Relaxed surfaces of SbPt3 (Pm-3m)

Miller indices refer to the conventional cell with roughly a = 4.0 Å. A slab's termination, or an adsorbate's site, needn't be the most stable one. Unless it was free, the lattice is the bulk crystal's, which may come from another functional.

A (110) slab (30 Pt and 10 Sb atoms), relaxed in r2SCAN with the first 20 atoms held:
40
Lattice="5.7367 0 0 0 8.1129 0 0 0 28.6217" pbc="T T F"
Pt 1.434 2.028 11.443
Pt 4.303 2.028 11.443
Pt 1.434 6.085 11.443
Pt 4.303 6.085 11.443
Pt 0 0 12.877
Sb 2.868 0 12.877
Pt 0 4.056 12.877
Sb 2.868 4.056 12.877
Pt 1.434 2.028 14.311
Pt 4.303 2.028 14.311
Pt 1.434 6.085 14.311
Pt 4.303 6.085 14.311
Sb 0 0 15.745
Pt 2.868 0 15.745
Sb 0 4.056 15.745
Pt 2.868 4.056 15.745
Pt 1.434 2.028 17.179
Pt 4.303 2.028 17.179
Pt 1.434 6.085 17.179
Pt 4.303 6.085 17.179
Sb 2.868 0 7.462
Pt 0 0 7.562
Sb 0 4.056 7.59
Pt 1.471 2.166 8.676
Pt 4.266 2.166 8.676
Pt 1.471 5.947 8.676
Pt 4.266 5.947 8.676
Pt 2.868 4.056 10.04
Sb 0 0 10.086
Pt 2.868 0 10.094
Pt 0 4.056 18.528
Sb 2.868 4.056 18.536
Pt 0 0 18.581
Pt 1.398 1.891 19.946
Pt 4.339 1.891 19.946
Pt 1.398 6.222 19.946
Pt 4.339 6.222 19.946
Sb 2.868 0 21.032
Pt 2.868 4.056 21.06
Sb 0 4.056 21.159

A (110) slab (15 Pt and 5 Sb atoms), relaxed in r2SCAN with the first 8 atoms held:
20
Lattice="4.0565 0 0 0 5.7367 0 0 0 27.1876" pbc="T T F"
Pt 2.028 1.434 11.443
Pt 2.028 4.303 11.443
Pt 0 0 12.877
Sb 0 2.868 12.877
Pt 2.028 1.434 14.311
Pt 2.028 4.303 14.311
Sb 0 0 15.745
Pt 0 2.868 15.745
Sb 0 2.868 7.004
Pt 0 0 7.531
Pt 2.028 1.531 8.366
Pt 2.028 4.206 8.366
Pt 0 2.868 9.87
Sb 0 0 10.11
Pt 2.028 1.488 17.042
Pt 2.028 4.249 17.042
Pt 0 0 18.409
Pt 2.028 1.36 19.694
Pt 2.028 4.377 19.694
Sb 0 2.868 20.309

A (211) slab (21 Pt and 7 Sb atoms), relaxed in r2SCAN with the first 10 atoms held:
28
Lattice="5.7367 0 0 0 7.026 0 0 0 25.8723" pbc="T T F"
Sb 0 4.684 11.28
Pt 2.868 4.684 11.28
Pt 1.434 0 12.108
Pt 4.303 0 12.108
Pt 0 2.342 12.936
Sb 2.868 2.342 12.936
Pt 1.434 4.684 13.764
Pt 4.303 4.684 13.764
Sb 0 0 14.592
Pt 2.868 0 14.592
Sb 1.64 6.895 7.6
Pt 4.27 0.268 7.749
Sb 5.248 2.788 7.809
Pt 2.518 2.32 8.198
Pt 4.098 4.877 8.847
Pt 1.346 4.624 8.911
Pt 0.141 0.022 9.796
Pt 4.428 2.313 10.348
Pt 1.514 2.295 10.616
Pt 1.514 2.389 15.256
Pt 4.428 2.371 15.524
Pt 0.141 4.662 16.077
Pt 1.346 0.06 16.961
Pt 4.098 6.833 17.025
Pt 2.518 2.364 17.674
Sb 5.248 1.896 18.063
Pt 4.27 4.416 18.124
Sb 1.64 4.815 18.272

A (210) slab (42 Pt and 14 Sb atoms), relaxed in r2SCAN with the first 20 atoms held:
56
Lattice="8.1129 0 0 0 9.0705 0 0 0 26.9787" pbc="T T F"
Sb 0 3.628 11.675
Sb 4.056 3.628 11.675
Pt 2.028 8.163 11.675
Pt 6.085 8.163 11.675
Pt 2.028 1.814 12.582
Pt 6.085 1.814 12.582
Pt 0 6.349 12.582
Pt 4.056 6.349 12.582
Sb 0 0 13.489
Sb 4.056 0 13.489
Pt 2.028 4.535 13.489
Pt 6.085 4.535 13.489
Pt 0 2.721 14.396
Pt 4.056 2.721 14.396
Pt 2.028 7.256 14.396
Pt 6.085 7.256 14.396
Pt 2.028 0.907 15.303
Pt 6.085 0.907 15.303
Sb 0 5.442 15.303
Sb 4.056 5.442 15.303
Sb 3.742 1.364 7.302
Sb 0.092 1.488 7.522
Pt 1.967 3.431 7.611
Pt 7.043 8.079 7.827
Pt 0.41 5.724 8.14
Pt 5.838 5.781 8.266
Sb 3.032 5.833 8.361
Pt 4.373 8.045 8.517
Pt 5.849 1.192 8.879
Pt 4.489 3.583 8.968
Pt 1.978 0.331 9.1
Pt 7.243 3.519 9.051
Sb 0.066 7.479 10.01
Pt 1.996 2.828 10.131
Pt 7.95 1.049 10.721
Pt 4.056 0.82 10.843
Pt 2.091 5.558 10.812
Pt 6.055 5.408 10.881
Pt 1.999 3.662 16.098
Pt 0 8.251 16.136
Pt 6.147 3.513 16.167
Pt 3.893 8.022 16.258
Pt 6.053 6.242 16.848
Sb 4.123 1.591 16.968
Pt 3.187 5.551 17.927
Pt 6.034 8.74 17.878
Pt 0.433 5.488 18.01
Pt 1.793 7.879 18.1
Pt 0.317 1.025 18.461
Sb 7.089 3.237 18.618
Pt 1.782 3.29 18.713
Pt 4.466 3.347 18.838
Pt 2.986 0.991 19.152
Pt 6.024 5.639 19.368
Sb 4.149 7.583 19.457
Sb 7.798 7.706 19.676

A (221) slab (48 Pt and 16 Sb atoms), relaxed in r2SCAN with the first 20 atoms held:
64
Lattice="5.7367 0 0 0 17.2101 0 0 0 25.0972" pbc="T T F"
Sb 0 1.912 11.196
Pt 2.868 1.912 11.196
Pt 0 10.517 11.196
Sb 2.868 10.517 11.196
Pt 1.434 8.127 11.873
Pt 4.303 8.127 11.873
Pt 1.434 16.732 11.873
Pt 4.303 16.732 11.873
Sb 0 5.737 12.549
Pt 2.868 5.737 12.549
Pt 0 14.342 12.549
Sb 2.868 14.342 12.549
Pt 1.434 3.346 13.225
Pt 4.303 3.346 13.225
Pt 1.434 11.951 13.225
Pt 4.303 11.951 13.225
Pt 0 0.956 13.901
Sb 2.868 0.956 13.901
Sb 0 9.561 13.901
Pt 2.868 9.561 13.901
Sb 2.868 15.5 7.179
Pt 0 15.745 7.511
Sb 2.868 7.312 7.602
Pt 1.391 13.361 7.864
Pt 4.345 13.361 7.864
Pt 1.384 5.232 8.133
Pt 4.353 5.232 8.133
Sb 0 10.982 8.41
Sb 2.868 2.988 8.513
Pt 0 2.751 8.725
Pt 2.868 11.21 8.677
Pt 1.47 0.445 9.065
Pt 4.266 0.445 9.065
Pt 1.425 8.832 9.207
Pt 4.312 8.832 9.207
Pt 2.868 15.364 9.829
Pt 0 6.66 9.961
Sb 0 15.296 9.982
Pt 1.474 4.339 10.64
Pt 4.263 4.339 10.64
Pt 1.431 12.975 10.586
Pt 4.305 12.975 10.586
Pt 1.437 7.103 14.511
Pt 4.3 7.103 14.511
Pt 1.395 15.74 14.457
Pt 4.342 15.74 14.457
Sb 2.868 4.782 15.115
Pt 2.868 13.419 15.136
Pt 0 4.715 15.269
Pt 1.444 11.246 15.89
Pt 4.293 11.246 15.89
Pt 1.398 2.423 16.032
Pt 4.339 2.423 16.032
Pt 2.868 0.117 16.373
Pt 0 8.869 16.421
Sb 0 17.09 16.585
Sb 2.868 9.096 16.687
Pt 1.484 14.846 16.964
Pt 4.252 14.846 16.964
Pt 1.477 6.718 17.233
Pt 4.26 6.718 17.233
Sb 0 12.766 17.495
Pt 2.868 4.333 17.586
Sb 0 4.579 17.919
